Relaxed point defects in CdGe2O5 (P-1)

Each is one defect in a periodic cell, named by the atoms that it adds and removes. Nearby atoms may have rearranged, and its site needn't be the most stable one. Unless it was free, the lattice is the bulk crystal's, which may come from another functional.

One interstitial Ge atom (Cd10Ge21O50, charge +2), loosely relaxed in r2SCAN:
81
Lattice="8.2377 -5.5745 0.1643 -3.0066 -8.6566 -4.9642 3.8743 -1.573 -9.6518" pbc="T T T"
O 8.353 -14.294 -13.909
O 3.227 -9.94 -13.451
O 6.102 -13.591 -12.506
O 8.211 -12.224 -12.273
Ge 3.02 -8.588 -12.106
Ge 7.817 -14.057 -12.046
Ge 6.508 -8.744 -11.934
O 5.996 -10.537 -11.813
O 1.279 -9.001 -11.738
O 8.208 -9.237 -11.606
O 4.206 -12.617 -10.774
O 2.895 -7.239 -10.76
O 3.45 -9.83 -10.71
Ge 4.783 -10.974 -10.574
O 10.361 -10.078 -10.561
Cd 1.185 -10.867 -10.52
Ge 3.49 -5.601 -10.513
Cd 6.782 -5.697 -10.359
Cd 8.085 -11.112 -10.348
O 7.36 -13.657 -10.219
O 6.077 -8.232 -10.197
O 5.728 -11.063 -9.078
O 4.375 -5.681 -8.998
Cd 3.708 -8.263 -8.93
Ge 0.032 -8.181 -8.866
Cd 10.587 -8.521 -8.76
O 8.306 -9.532 -8.663
O 1.397 -9.276 -8.711
Ge 6.989 -8.363 -8.674
Ge 5.623 -2.934 -8.678
O 0.607 -6.529 -8.625
O 6.944 -4.097 -8.583
O 7.527 -6.702 -8.475
O 3.543 -10.115 -7.736
O -1.227 -8.572 -7.667
O 2.211 -4.734 -7.629
O 5.72 -8.799 -7.529
O 4.386 -3.389 -7.498
Ge 1.809 -10.56 -7.34
Ge 5.237 -10.634 -7.274
Ge 8.668 -10.698 -7.181
Ge 3.933 -5.24 -7.216
Ge 7.36 -5.326 -7.14
O 4.759 -12.474 -7
O 3.49 -7.114 -6.973
O 10.403 -7.229 -6.949
O 6.93 -11.118 -6.72
O 5.621 -5.745 -6.727
O 8.423 -9.154 -6.059
O 2.151 -11.809 -5.92
O 1.645 -9.235 -5.94
Ge 2.207 -7.599 -5.899
O 0.877 -6.406 -5.908
Ge 3.552 -12.856 -5.763
Ge 9.209 -7.597 -5.726
Cd -1.438 -7.416 -5.702
O 7.805 -6.522 -5.712
Cd 5.588 -7.637 -5.614
O 4.682 -10.131 -5.475
O 3.516 -4.805 -5.374
O 2.839 -7.214 -4.268
O 1.811 -2.134 -4.324
Ge 1.67 -5.45 -4.205
Cd 2.236 -10.217 -4.061
Cd -0.106 -3.707 -3.982
Ge 5.462 -10.402 -3.933
O -1.286 -5.775 -3.885
Cd 8.028 -5.01 -3.944
Ge 4.465 -4.887 -3.865
O 6.042 -8.684 -3.684
O 5.776 -6.038 -3.724
O 4.994 -3.231 -3.714
O 7.877 -7.043 -2.798
O 0.933 -6.558 -2.786
O 3.167 -5.308 -2.692
Ge 1.385 -1.727 -2.355
Ge 6.084 -7.247 -2.288
O 0.922 -3.575 -1.975
O 3.06 -2.29 -1.993
O 6.063 -5.892 -0.954
O 0.887 -1.212 -0.579

One interstitial Ge atom (Cd10Ge21O50, charge +3, atomic moments summing to 0.8 μB), loosely relaxed in r2SCAN:
81
Lattice="8.2377 -5.5745 0.1643 -3.0066 -8.6566 -4.9642 3.8743 -1.573 -9.6518" pbc="T T T"
O 8.341 -14.281 -13.908
O 3.212 -9.922 -13.467
O 6.086 -13.599 -12.497
O 8.201 -12.214 -12.258
Ge 3.01 -8.573 -12.136
Ge 7.803 -14.05 -12.042
Ge 6.517 -8.762 -11.908
O 5.982 -10.529 -11.831
O 1.275 -8.977 -11.75
O 8.215 -9.221 -11.593
O 2.925 -7.237 -10.786
O 4.218 -12.622 -10.749
O 3.472 -9.808 -10.745
Ge 4.786 -10.975 -10.574
Cd 1.18 -10.819 -10.536
O 10.359 -10.075 -10.548
Ge 3.491 -5.594 -10.516
Cd 6.774 -5.683 -10.355
Cd 8.104 -11.1 -10.33
O 7.346 -13.678 -10.204
O 6.061 -8.21 -10.208
O 5.739 -11.022 -9.081
Cd 3.697 -8.284 -8.955
O 4.398 -5.674 -9.014
Ge 0.028 -8.178 -8.858
Cd 10.589 -8.5 -8.761
O 1.393 -9.278 -8.718
Ge 6.966 -8.349 -8.676
Ge 5.612 -2.927 -8.665
O 8.304 -9.494 -8.632
O 0.607 -6.529 -8.595
O 6.934 -4.087 -8.557
O 7.471 -6.681 -8.47
O 3.538 -10.11 -7.724
O 2.21 -4.733 -7.651
O -1.214 -8.577 -7.647
O 5.72 -8.795 -7.514
O 4.377 -3.389 -7.473
Ge 1.801 -10.567 -7.354
Ge 5.24 -10.627 -7.266
Ge 3.919 -5.244 -7.254
Ge 8.667 -10.678 -7.181
Ge 7.339 -5.321 -7.125
O 4.764 -12.462 -7.002
O 3.478 -7.119 -7.018
O 10.396 -7.23 -6.932
O 6.944 -11.119 -6.71
O 5.58 -5.709 -6.666
O 8.502 -9.214 -5.967
O 2.142 -11.817 -5.943
O 1.597 -9.249 -5.947
Ge 2.224 -7.649 -5.944
Ge 3.551 -12.853 -5.768
O 0.959 -6.352 -5.839
Ge 9.202 -7.595 -5.706
Cd -1.486 -7.414 -5.702
O 7.778 -6.551 -5.724
Cd 5.585 -7.641 -5.597
O 4.685 -10.116 -5.463
O 3.409 -4.874 -5.322
O 2.859 -7.252 -4.298
Ge 1.823 -5.56 -4.27
O 1.791 -2.173 -4.303
Cd 2.225 -10.242 -4.07
Cd -0.063 -3.794 -3.959
Ge 5.455 -10.376 -3.916
O -1.285 -5.756 -3.901
Cd 8.045 -5.019 -3.938
Ge 4.495 -4.87 -3.871
O 4.998 -3.213 -3.763
O 6.077 -8.68 -3.664
O 5.775 -6.038 -3.722
O 0.963 -6.519 -2.865
O 7.885 -7.026 -2.791
O 3.134 -5.305 -2.757
Ge 1.384 -1.727 -2.358
Ge 6.105 -7.251 -2.285
O 0.912 -3.591 -2.006
O 3.055 -2.316 -2.011
O 6.064 -5.889 -0.956
O 0.886 -1.242 -0.57

O in place of one Cd atom (Cd9Ge20O51, charge -2), loosely relaxed in r2SCAN:
80
Lattice="8.2377 -5.5745 0.1643 -3.0066 -8.6566 -4.9642 3.8743 -1.573 -9.6518" pbc="T T T"
O 8.262 -14.516 -13.828
O 3.141 -9.962 -13.425
O 6.033 -13.563 -12.585
O 8.306 -12.265 -12.342
Ge 7.68 -14.106 -12.051
Ge 3.123 -8.594 -12.139
O 6.052 -10.51 -11.735
O 1.221 -9.061 -11.726
O 8.226 -9.208 -11.624
O 2.843 -7.222 -10.858
O 4.224 -12.606 -10.786
O 3.581 -9.693 -10.703
Ge 4.774 -10.947 -10.572
O 10.36 -10.023 -10.554
Ge 3.455 -5.59 -10.588
Cd 8.026 -11.058 -10.416
Cd 6.754 -5.691 -10.393
O 7.216 -13.537 -10.321
O 1.195 -9.305 -10.25
O 6.099 -8.197 -10.268
Ge 0.126 -8.255 -9.091
O 4.316 -5.753 -9.052
O 5.647 -11.053 -9.036
Cd 5.031 -13.613 -8.922
Cd 3.516 -8.252 -8.891
O 0.476 -6.504 -8.794
Cd 10.555 -8.487 -8.722
Ge 6.917 -8.351 -8.706
Ge 5.558 -2.963 -8.678
O 8.268 -9.476 -8.595
O 6.889 -4.102 -8.578
O 7.446 -6.685 -8.493
O 1.454 -8.849 -8.034
O -1.214 -8.627 -7.894
O 2.158 -4.827 -7.735
O 3.545 -10.09 -7.603
O 4.251 -3.411 -7.604
O 5.73 -8.782 -7.474
Ge 0.412 -5.222 -7.382
Ge 5.226 -10.619 -7.206
Ge 1.768 -10.509 -7.248
Ge 7.308 -5.327 -7.162
Ge 3.862 -5.216 -7.196
O 4.755 -12.478 -6.915
O 10.189 -7.241 -6.904
O 3.454 -7.108 -6.911
O 6.912 -11.176 -6.769
O 5.569 -5.706 -6.739
O 0.812 -6.481 -5.957
O 2.135 -11.807 -5.858
O 8.527 -9.408 -5.864
Ge 2.165 -7.603 -5.791
Cd -1.365 -7.52 -5.821
Ge 3.513 -12.881 -5.722
O 1.642 -9.284 -5.697
O 7.722 -6.585 -5.741
Ge 9.073 -7.738 -5.644
Cd 5.404 -7.569 -5.52
O 4.806 -10.168 -5.381
O 3.39 -4.865 -5.394
O 3.087 -7.58 -4.244
Cd 1.175 -4.744 -4.157
O 1.634 -2.337 -4.248
Cd 2.475 -10.127 -3.975
Ge 5.698 -10.268 -3.863
O -1.223 -5.848 -3.92
Ge 4.372 -4.728 -3.928
O 6.24 -8.595 -3.669
O 5.686 -5.934 -3.748
O 4.97 -3.123 -3.65
O 0.973 -6.57 -2.923
O 7.831 -6.792 -2.692
O 3.159 -5.247 -2.707
Ge 1.314 -1.754 -2.471
Ge 2.67 -7.082 -2.444
Ge 6.091 -7.193 -2.335
O 0.825 -3.592 -2.114
O 2.999 -2.278 -1.979
O 5.953 -5.885 -0.938
O 0.935 -1.181 -0.636

O in place of one Cd atom (Cd9Ge20O51, charge -4), loosely relaxed in r2SCAN:
80
Lattice="8.2377 -5.5745 0.1643 -3.0066 -8.6566 -4.9642 3.8743 -1.573 -9.6518" pbc="T T T"
O 8.278 -14.567 -14.028
O 3.235 -9.967 -13.503
Cd 6.073 -11.574 -13.429
O 6.182 -13.771 -12.725
O 8.239 -12.237 -12.38
Ge 7.86 -14.168 -12.159
Ge 2.993 -8.575 -12.166
O 1.283 -9.05 -11.861
O 5.803 -10.424 -11.613
O 8.12 -9.271 -11.608
O 4.852 -12.714 -10.971
O 2.74 -7.131 -10.872
O 3.486 -9.574 -10.672
Ge 3.392 -5.528 -10.587
O 10.347 -9.899 -10.5
Cd 7.65 -11.162 -10.382
Ge 4.26 -11.124 -10.393
O 7.392 -13.718 -10.305
O 6.07 -8.047 -10.324
O 5.487 -11.028 -9.058
O 4.274 -5.735 -9.059
Ge 0.035 -8.248 -8.938
Cd 3.533 -8.162 -8.925
Cd 10.651 -8.366 -8.818
Ge 6.915 -8.328 -8.8
O 8.217 -9.504 -8.666
O 1.357 -9.365 -8.697
O 0.532 -6.54 -8.741
Ge 5.621 -2.953 -8.724
O 7.452 -6.666 -8.61
O 6.963 -4.083 -8.614
O 2.173 -4.727 -7.753
O -1.264 -8.556 -7.747
O 3.472 -9.995 -7.631
O 5.681 -8.721 -7.607
O 4.333 -3.373 -7.619
Ge 5.186 -10.564 -7.256
Ge 8.664 -10.714 -7.215
Ge 7.431 -5.371 -7.24
Ge 3.912 -5.14 -7.211
Ge 1.74 -10.426 -7.137
O 4.687 -12.385 -6.935
O 6.906 -11.146 -6.873
O 10.308 -7.312 -6.912
O 3.438 -7.033 -6.917
O 5.648 -5.668 -6.792
O 1.363 -8.974 -6.032
O 8.523 -9.348 -5.866
O 0.829 -6.291 -5.907
Ge 3.312 -12.726 -5.833
Ge 2.151 -7.444 -5.766
O 7.738 -6.657 -5.816
Ge 9.154 -7.707 -5.668
Cd -1.572 -7.397 -5.733
Cd 5.5 -7.582 -5.58
O 2.411 -11.233 -5.514
O 4.954 -9.926 -5.462
O 3.46 -4.782 -5.42
O 5.798 -3.4 -4.801
O 2.962 -7.746 -4.224
O 1.625 -2.237 -4.217
Cd 1.215 -4.691 -4.143
O -1.291 -5.802 -3.996
Cd 7.858 -4.963 -3.964
Ge 4.599 -4.584 -4.039
Ge 5.645 -10.199 -3.858
O 5.633 -6.053 -3.821
O 6.27 -8.578 -3.573
O 0.852 -6.501 -2.916
O 3.108 -5.336 -2.949
O 7.765 -6.706 -2.628
Ge 2.542 -7.101 -2.45
O 4.924 -3.654 -2.511
Ge 1.241 -1.711 -2.417
Ge 5.978 -7.173 -2.313
O 0.766 -3.545 -2.125
O 2.94 -2.22 -1.91
O 5.763 -5.768 -0.986
Cd 2.953 -4.207 -0.976
O 0.843 -1.225 -0.601

O in place of one Cd atom (Cd9Ge20O51, charge -1, atomic moments summing to 0.9 μB), loosely relaxed in r2SCAN:
80
Lattice="8.2377 -5.5745 0.1643 -3.0066 -8.6566 -4.9642 3.8743 -1.573 -9.6518" pbc="T T T"
O 8.239 -14.487 -13.837
O 3.24 -10.006 -13.373
O 6.034 -13.439 -12.47
O 8.343 -12.308 -12.255
Ge 7.67 -14.086 -12.063
Ge 3.185 -8.588 -12.13
O 6.032 -10.51 -11.734
O 1.26 -9.15 -11.741
O 8.228 -9.243 -11.619
O 1.157 -10.186 -10.883
O 2.793 -7.211 -10.897
O 4.144 -12.565 -10.789
Ge 4.76 -10.932 -10.558
O 3.624 -9.61 -10.647
Ge 3.446 -5.593 -10.599
O 10.37 -9.999 -10.519
Cd 8.039 -11.063 -10.372
Cd 6.79 -5.684 -10.404
O 7.37 -13.706 -10.239
O 6.126 -8.174 -10.249
O 4.281 -5.791 -9.055
O 5.635 -11.082 -9.023
Ge 0.038 -8.191 -8.882
Cd 3.615 -8.183 -8.874
Cd 10.559 -8.468 -8.748
Ge 6.945 -8.316 -8.69
O 0.507 -6.492 -8.687
Ge 5.583 -2.973 -8.674
O 8.259 -9.48 -8.593
O 1.463 -9.167 -8.642
O 6.907 -4.121 -8.606
O 7.507 -6.66 -8.468
O -1.222 -8.579 -7.703
O 2.151 -4.762 -7.693
O 3.539 -10.029 -7.594
O 4.267 -3.43 -7.624
O 5.722 -8.759 -7.49
Ge 1.774 -10.513 -7.348
Ge 8.646 -10.709 -7.15
Ge 5.216 -10.597 -7.195
Ge 3.859 -5.207 -7.199
Ge 7.305 -5.3 -7.144
O 10.115 -7.197 -6.977
O 4.746 -12.438 -6.896
O 3.412 -7.072 -6.92
O 5.564 -5.739 -6.768
O 6.906 -11.13 -6.744
O 1.547 -9.141 -5.953
O 0.808 -6.369 -5.878
O 2.156 -11.688 -5.81
O 8.506 -9.325 -5.835
Ge 2.159 -7.497 -5.753
Ge 3.48 -12.841 -5.728
Cd -1.404 -7.446 -5.717
O 7.73 -6.511 -5.702
Ge 9.083 -7.663 -5.625
Cd 5.457 -7.61 -5.522
O 4.798 -10.131 -5.352
O 3.394 -4.864 -5.383
O 3.054 -7.643 -4.222
O 1.643 -2.242 -4.235
Cd 2.316 -10.075 -4.079
Cd 1.191 -4.679 -4.136
O -1.275 -5.918 -3.917
Cd 7.902 -4.925 -3.916
Ge 4.389 -4.79 -3.921
Ge 5.677 -10.286 -3.826
O 5.671 -6.028 -3.784
O 6.282 -8.639 -3.614
O 5.118 -3.259 -3.566
O 1 -6.521 -2.908
O 7.832 -6.765 -2.665
O 3.182 -5.274 -2.695
Ge 2.676 -7.093 -2.411
Ge 1.308 -1.741 -2.431
Ge 6.093 -7.214 -2.324
O 0.833 -3.574 -2.103
O 3.021 -2.297 -2.043
O 5.915 -5.842 -0.973
O 0.939 -1.202 -0.608

O in place of one Cd atom (Cd9Ge20O51, charge -3, atomic moments summing to 0.9 μB), loosely relaxed in r2SCAN:
80
Lattice="8.2377 -5.5745 0.1643 -3.0066 -8.6566 -4.9642 3.8743 -1.573 -9.6518" pbc="T T T"
O 8.276 -14.577 -13.982
O 3.244 -9.983 -13.471
O 6.164 -13.693 -12.676
O 8.239 -12.23 -12.379
Ge 2.974 -8.579 -12.16
Ge 7.847 -14.148 -12.124
O 1.269 -9.043 -11.836
O 5.847 -10.442 -11.644
O 8.126 -9.259 -11.607
O 4.71 -12.678 -11.021
O 2.731 -7.131 -10.873
O 3.45 -9.608 -10.665
Cd 6.821 -5.737 -10.576
Ge 3.39 -5.532 -10.589
Ge 4.475 -11.003 -10.466
O 10.343 -9.9 -10.496
Cd 7.809 -11.131 -10.393
O 7.36 -13.672 -10.291
O 6.057 -8.082 -10.306
O 3.037 -12.198 -9.685
O 5.578 -11.004 -9.054
O 4.273 -5.746 -9.064
Ge 0.011 -8.222 -8.93
Cd 3.505 -8.156 -8.918
Cd 10.616 -8.371 -8.801
Ge 6.913 -8.344 -8.786
O 1.359 -9.308 -8.699
O 0.532 -6.528 -8.717
O 6.931 -4.119 -8.661
Ge 5.606 -2.957 -8.716
O 8.236 -9.492 -8.648
O 7.49 -6.692 -8.604
O -1.271 -8.545 -7.732
O 2.167 -4.729 -7.748
O 3.48 -10.002 -7.637
O 5.688 -8.721 -7.578
O 4.327 -3.382 -7.605
Ge 7.401 -5.383 -7.274
Ge 8.66 -10.707 -7.197
Ge 5.193 -10.558 -7.245
Ge 1.717 -10.411 -7.197
Ge 3.901 -5.152 -7.236
O 4.697 -12.374 -6.929
O 10.278 -7.28 -6.91
O 3.434 -7.035 -6.913
O 6.905 -11.123 -6.832
O 5.63 -5.679 -6.797
O 1.436 -9.021 -5.984
O 8.526 -9.338 -5.855
O 0.82 -6.308 -5.898
Ge 3.38 -12.758 -5.793
Ge 2.154 -7.443 -5.76
O 7.736 -6.618 -5.808
Ge 9.139 -7.69 -5.653
Cd -1.528 -7.397 -5.726
O 2.27 -11.403 -5.598
Cd 5.517 -7.601 -5.587
O 4.884 -9.971 -5.441
O 3.438 -4.772 -5.439
O 2.955 -7.712 -4.208
O 1.618 -2.218 -4.212
Cd 1.139 -4.693 -4.116
O -1.287 -5.814 -3.998
Cd 7.857 -4.947 -3.964
Ge 4.494 -4.711 -4.02
Ge 5.646 -10.216 -3.862
Cd 2.224 -10.018 -3.879
O 5.592 -6.107 -3.836
O 6.284 -8.601 -3.575
O 0.848 -6.512 -2.883
O 3.097 -5.324 -2.893
O 4.923 -3.522 -2.801
O 7.756 -6.702 -2.642
Ge 2.547 -7.092 -2.436
Ge 1.234 -1.701 -2.415
Ge 5.988 -7.187 -2.32
O 0.767 -3.535 -2.117
O 2.936 -2.208 -1.925
O 5.753 -5.749 -1.036
O 0.841 -1.204 -0.599

O in place of one Ge atom (Cd10Ge19O51, charge +2), loosely relaxed in r2SCAN:
80
Lattice="8.2377 -5.5745 0.1643 -3.0066 -8.6566 -4.9642 3.8743 -1.573 -9.6518" pbc="T T T"
O 8.174 -14.576 -13.853
O 3.27 -9.964 -13.519
O 6.076 -13.523 -12.473
O 8.249 -12.244 -12.331
Ge 3.025 -8.592 -12.206
Ge 7.788 -14.085 -12.026
Ge 6.431 -8.67 -12.006
O 1.287 -9.063 -11.823
O 5.795 -10.604 -11.662
O 8.113 -9.295 -11.604
O 2.793 -7.21 -10.852
O 3.373 -9.845 -10.769
O 4.351 -12.107 -10.649
O 4.794 -10.837 -10.6
Ge 3.424 -5.581 -10.563
O 10.334 -9.997 -10.517
Cd 8.145 -11.123 -10.364
Cd 6.672 -5.69 -10.411
O 7.384 -13.573 -10.216
O 5.978 -8.315 -10.19
Cd 3.627 -8.211 -8.97
O 4.354 -5.755 -9.042
Cd 5.007 -13.535 -8.868
Ge 0.035 -8.146 -8.854
O 1.33 -9.328 -8.798
Cd 10.638 -8.366 -8.774
Ge 6.931 -8.443 -8.707
Ge 5.648 -2.948 -8.708
O 8.353 -9.47 -8.61
O 7.488 -6.764 -8.557
O 0.737 -6.531 -8.649
O 6.961 -4.126 -8.608
O 6.226 -11.22 -8.438
O 3.462 -10.049 -7.747
O -1.237 -8.554 -7.686
O 2.286 -4.661 -7.716
O 4.42 -3.375 -7.511
O 5.731 -8.79 -7.439
Ge 0.585 -5.109 -7.379
Ge 1.688 -10.497 -7.326
Ge 7.389 -5.446 -7.302
Ge 3.952 -5.21 -7.214
O 6.938 -11.215 -7.086
Ge 5.033 -10.522 -7.094
O 4.692 -12.384 -6.851
O 3.488 -7.051 -6.872
O 10.314 -7.255 -6.776
O 5.689 -5.583 -6.673
O 1.553 -9.099 -6.044
O 2.117 -11.674 -5.858
O 8.437 -9.344 -5.89
O 0.813 -6.308 -5.918
Ge 2.155 -7.468 -5.758
Ge 3.4 -12.867 -5.724
Cd -1.513 -7.466 -5.723
O 7.779 -6.455 -5.711
Ge 9.056 -7.692 -5.614
Cd 4.207 -2.251 -5.572
Cd 5.503 -7.547 -5.526
O 3.436 -4.788 -5.395
O 4.756 -10.078 -5.35
O 2.9 -7.721 -4.155
O 1.647 -2.274 -4.229
Cd 2.261 -10.102 -4.089
Cd 1.016 -4.705 -4.097
O -1.286 -5.832 -4.027
Ge 4.313 -4.874 -3.856
Ge 5.645 -10.226 -3.816
O 5.64 -6.028 -3.763
O 6.259 -8.59 -3.628
O 4.908 -3.235 -3.648
O 0.886 -6.536 -2.835
O 7.793 -6.729 -2.661
O 3.085 -5.306 -2.657
Ge 1.246 -1.744 -2.413
Ge 6.036 -7.217 -2.306
O 0.773 -3.575 -2.111
O 2.951 -2.262 -1.971
O 5.804 -5.848 -1.001
O 0.842 -1.266 -0.568

O in place of one Ge atom (Cd10Ge19O51, charge +4), loosely relaxed in r2SCAN:
80
Lattice="8.2377 -5.5745 0.1643 -3.0066 -8.6566 -4.9642 3.8743 -1.573 -9.6518" pbc="T T T"
O 8.309 -14.403 -13.76
O 5.949 -13.447 -12.529
O 4.53 -8.403 -12.36
O 8.199 -12.175 -12.294
O 3.62 -9.215 -12.212
Ge 7.565 -13.929 -12.1
Ge 6.639 -8.806 -11.974
O 2.192 -7.656 -11.91
O 5.963 -10.541 -11.718
O 8.278 -9.247 -11.537
O 2.836 -7.079 -10.909
O 4.109 -12.603 -10.764
O 10.319 -10.047 -10.584
Ge 4.803 -11.022 -10.467
O 3.439 -9.84 -10.506
Ge 3.69 -5.097 -10.509
Cd 6.914 -5.757 -10.42
O 7.572 -13.571 -10.281
Cd 8.15 -11.106 -10.276
O 6.038 -8.252 -10.27
O 5.745 -11.152 -8.984
O 4.229 -5.876 -9.036
Cd 3.617 -8.176 -8.863
O 1.362 -9.329 -8.843
Ge 0.028 -8.181 -8.817
Ge 5.526 -3.093 -8.8
Ge 6.901 -8.362 -8.706
Cd 10.374 -8.404 -8.693
O 8.234 -9.511 -8.582
O 6.848 -4.221 -8.633
O 7.53 -6.737 -8.458
O 0.586 -6.54 -8.511
O 3.514 -10.137 -7.775
O -1.242 -8.618 -7.667
O 2.166 -4.683 -7.683
O 5.647 -8.772 -7.537
O 4.348 -3.361 -7.507
Ge 1.762 -10.524 -7.336
Ge 5.209 -10.602 -7.229
Ge 7.255 -5.327 -7.152
Ge 3.835 -5.231 -7.192
Ge 8.65 -10.671 -7.109
O 4.776 -12.439 -6.88
O 3.392 -7.047 -6.877
O 10.468 -7.114 -6.777
O 5.535 -5.739 -6.762
O 6.903 -11.017 -6.627
O 1.583 -9.101 -6.105
O 8.544 -9.235 -5.856
O 2.163 -11.71 -5.848
Ge 2.115 -7.47 -5.751
Cd -1.44 -7.334 -5.782
Ge 3.535 -12.8 -5.676
O 7.789 -6.481 -5.725
O 0.815 -6.267 -5.749
Cd 5.523 -7.577 -5.611
Ge 9.137 -7.599 -5.645
Cd 4.178 -2.284 -5.544
O 4.655 -10.151 -5.439
O 3.405 -4.752 -5.384
O -0.616 -8.619 -4.342
O 1.852 -2.172 -4.326
Cd 1.154 -4.667 -4.182
Cd 2.018 -10.045 -4.123
O 2.851 -7.675 -4.144
Ge 5.443 -10.087 -3.892
Ge 4.295 -4.906 -3.859
Cd 7.842 -4.946 -3.88
O 6.156 -8.514 -3.733
O 5.661 -5.99 -3.714
O 4.881 -3.27 -3.634
O -1.302 -5.532 -3.523
O 7.87 -6.861 -2.766
O 2.969 -5.4 -2.739
Ge 1.357 -1.809 -2.559
Ge 6.123 -7.197 -2.317
O 0.842 -3.651 -2.283
O 3.007 -2.281 -1.944
O 6.013 -5.821 -0.94
O 0.651 -1.802 -0.611

O in place of one Ge atom (Cd10Ge19O51, charge -2), loosely relaxed in r2SCAN:
80
Lattice="8.2377 -5.5745 0.1643 -3.0066 -8.6566 -4.9642 3.8743 -1.573 -9.6518" pbc="T T T"
O 8.202 -14.508 -13.83
O 3.199 -9.929 -13.529
O 6.076 -13.499 -12.383
O 8.281 -12.256 -12.284
Ge 3.059 -8.549 -12.138
Ge 7.796 -14.097 -12.01
O 6.054 -10.403 -11.882
O 1.251 -9.021 -11.787
O 8.2 -9.16 -11.599
O 3.484 -9.615 -10.791
O 2.792 -7.109 -10.844
Ge 3.424 -5.516 -10.559
O 3.99 -12.685 -10.497
Cd 1.695 -10.833 -10.525
O 10.363 -9.92 -10.486
Cd 7.637 -11.053 -10.44
Cd 6.71 -5.709 -10.37
O 7.318 -13.781 -10.187
O 4.623 -11.399 -10.176
O 6.081 -8.078 -10.248
O 5.635 -11.486 -9.055
Cd 3.717 -8.329 -9.059
O 4.392 -5.598 -9.067
Ge 0.032 -8.148 -8.871
Cd 10.588 -8.398 -8.759
O 0.513 -6.455 -8.789
O 1.379 -9.257 -8.677
Ge 6.944 -8.305 -8.725
Ge 5.627 -2.926 -8.686
O 8.252 -9.472 -8.639
O 6.94 -4.089 -8.511
O 7.534 -6.667 -8.438
O 3.51 -10.116 -7.663
O -1.198 -8.583 -7.653
O 2.198 -4.713 -7.747
O 5.683 -8.816 -7.583
O 4.392 -3.363 -7.49
Ge 1.744 -10.493 -7.259
Ge 3.904 -5.214 -7.257
Ge 8.675 -10.705 -7.236
Ge 5.184 -10.645 -7.214
O 3.411 -7.066 -7.096
Ge 7.362 -5.33 -7.086
O 6.908 -11.151 -6.88
O 10.263 -7.263 -6.864
O 4.727 -12.455 -6.831
O 5.601 -5.749 -6.732
O 0.825 -6.378 -6.001
O 8.516 -9.35 -5.869
O 1.638 -9.111 -5.939
O 2.12 -11.672 -5.788
Ge 2.222 -7.448 -5.833
Ge 3.436 -12.827 -5.689
Cd -1.445 -7.38 -5.716
O 7.733 -6.605 -5.685
Ge 9.119 -7.7 -5.611
Cd 5.45 -7.641 -5.541
O 4.829 -10.076 -5.402
O 3.462 -4.76 -5.446
O 3.177 -7.387 -4.356
O 1.677 -2.289 -4.202
Cd 1.056 -4.692 -4.123
Cd 2.19 -10.044 -3.955
O -1.265 -5.794 -3.962
Ge 4.335 -4.884 -3.907
Ge 5.627 -10.237 -3.819
Cd 8.007 -5.047 -3.835
O 5.704 -5.986 -3.743
O 6.246 -8.595 -3.617
O 4.867 -3.222 -3.608
O 0.925 -6.492 -2.961
O 3.111 -5.253 -2.697
O 7.825 -6.807 -2.626
Ge 2.59 -7.115 -2.452
Ge 1.296 -1.761 -2.379
Ge 6.051 -7.209 -2.29
O 0.818 -3.571 -2.094
O 2.994 -2.237 -1.887
O 5.861 -5.806 -0.961
O 0.849 -1.268 -0.559

O in place of one Ge atom (Cd10Ge19O51, charge -4), loosely relaxed in r2SCAN:
80
Lattice="8.2377 -5.5745 0.1643 -3.0066 -8.6566 -4.9642 3.8743 -1.573 -9.6518" pbc="T T T"
O 8.263 -14.526 -13.869
O 3.204 -9.964 -13.526
O 6.094 -13.587 -12.463
O 8.285 -12.289 -12.189
O 5.962 -10.398 -12.054
Ge 3.075 -8.582 -12.121
Ge 7.834 -14.133 -12.023
O 1.288 -9.097 -11.779
O 8.173 -9.178 -11.565
O 3.861 -12.61 -11.05
O 3.596 -9.638 -10.792
O 2.783 -7.128 -10.842
Cd 1.958 -10.99 -10.616
Ge 3.411 -5.526 -10.594
O 10.395 -9.881 -10.459
Cd 7.062 -11.31 -10.412
Cd 6.752 -5.78 -10.372
O 6.079 -8.018 -10.267
O 7.358 -13.789 -10.205
O 4.861 -12.075 -10.116
Cd 3.781 -8.373 -9.065
O 4.378 -5.611 -9.121
O 5.902 -10.213 -8.863
Ge 0.052 -8.145 -8.876
O 1.411 -9.238 -8.699
Ge 6.79 -8.519 -8.674
Cd 10.489 -8.382 -8.735
O 6.931 -4.179 -8.708
Ge 5.654 -2.969 -8.747
O 8.583 -11.984 -8.607
O 8.362 -9.316 -8.45
O 7.464 -6.79 -8.453
O 2.198 -4.753 -7.755
O -1.174 -8.573 -7.65
O 3.52 -10.03 -7.572
O 4.374 -3.384 -7.59
Ge 1.759 -10.47 -7.279
Ge 3.892 -5.246 -7.316
Ge 8.662 -10.671 -7.207
O 5.758 -8.588 -7.173
O 3.326 -7.08 -7.18
Ge 7.328 -5.419 -7.2
Ge 5.269 -10.436 -7.129
O 4.793 -12.336 -6.926
O 10.288 -7.266 -6.845
O 5.539 -5.812 -6.833
O 6.94 -11.042 -6.629
O 0.843 -6.378 -5.979
O 1.568 -9.106 -5.939
Ge 2.226 -7.466 -5.855
Ge 3.541 -12.773 -5.754
O 2.156 -11.693 -5.839
O 8.622 -9.338 -5.781
Cd -1.407 -7.368 -5.706
O 7.735 -6.559 -5.686
Ge 9.117 -7.656 -5.598
O 3.498 -4.72 -5.474
Cd 5.414 -7.506 -5.374
O 4.707 -10.169 -5.269
O 3.209 -7.345 -4.397
O 1.698 -2.205 -4.203
Cd 1.072 -4.696 -4.112
Cd 2.226 -10.143 -4.029
O -1.28 -5.801 -3.907
Ge 4.321 -4.845 -3.919
Cd 7.929 -5.022 -3.837
Ge 5.602 -10.25 -3.746
O 5.689 -5.949 -3.717
O 6.234 -8.609 -3.55
O 4.95 -3.216 -3.621
O 0.927 -6.489 -2.966
O 7.813 -6.794 -2.652
O 3.094 -5.237 -2.732
Ge 2.585 -7.122 -2.427
Ge 1.308 -1.745 -2.404
Ge 6.031 -7.208 -2.238
O 0.791 -3.554 -2.137
O 3.017 -2.288 -1.961
O 5.921 -5.751 -1.006
O 0.886 -1.245 -0.618
